Relaxed crystal structures

SrAlGeN3 (P21), relaxed in r2SCAN:
{"group": "P2_1", "cell": {"a": 5.893, "b": 5.293, "c": 5.881, "beta": 120.41}, "sites": [["Sr", "2a", 0.315, 0.5, 0.0047], ["Al", "2a", 0.3316, 0.0248, 0.3511], ["Ge", "2a", 0.9761, 0.0195, 0.6473], ["N", "2a", 0.3431, 0.3663, 0.4452], ["N", "2a", 0.899, 0.3651, 0.5557], ["N", "2a", 0.2299, 0.9946, 0.9972]]}

Sr3Cu2Al2O5S2 (I4/mmm), relaxed in r2SCAN:
{"group": "I4/mmm", "cell": {"a": 3.782, "c": 26.704}, "sites": [["Sr", "2b", 0, 0, 0.5], ["Sr", "4e", 0, 0, 0.3604], ["Al", "4e", 0, 0, 0.0668], ["Cu", "4d", 0, 0.5, 0.25], ["S", "4e", 0, 0, 0.1956], ["O", "2a", 0, 0, 0], ["O", "8g", 0, 0.5, 0.0779]]}

BaSr2Cu2Sc2O5S2 (I4/mmm), relaxed in r2SCAN:
{"group": "I4/mmm", "cell": {"a": 4.093, "c": 25.997}, "sites": [["Ba", "2b", 0, 0, 0.5], ["Sr", "4e", 0, 0, 0.3544], ["Sc", "4e", 0, 0, 0.0774], ["Cu", "4d", 0, 0.5, 0.25], ["S", "4e", 0, 0, 0.1998], ["O", "2a", 0, 0, 0], ["O", "8g", 0, 0.5, 0.088]]}

SrGaGeN3 (P21), relaxed in r2SCAN:
{"group": "P2_1", "cell": {"a": 5.976, "b": 5.347, "c": 5.961, "beta": 120.62}, "sites": [["Sr", "2a", 0.3161, 0.5, 0.0063], ["Ga", "2a", 0.3287, 0.0276, 0.3463], ["Ge", "2a", 0.9798, 0.0227, 0.6476], ["N", "2a", 0.3347, 0.3781, 0.4332], ["N", "2a", 0.9097, 0.3657, 0.5618], ["N", "2a", 0.2434, 0.9891, 0.989]]}
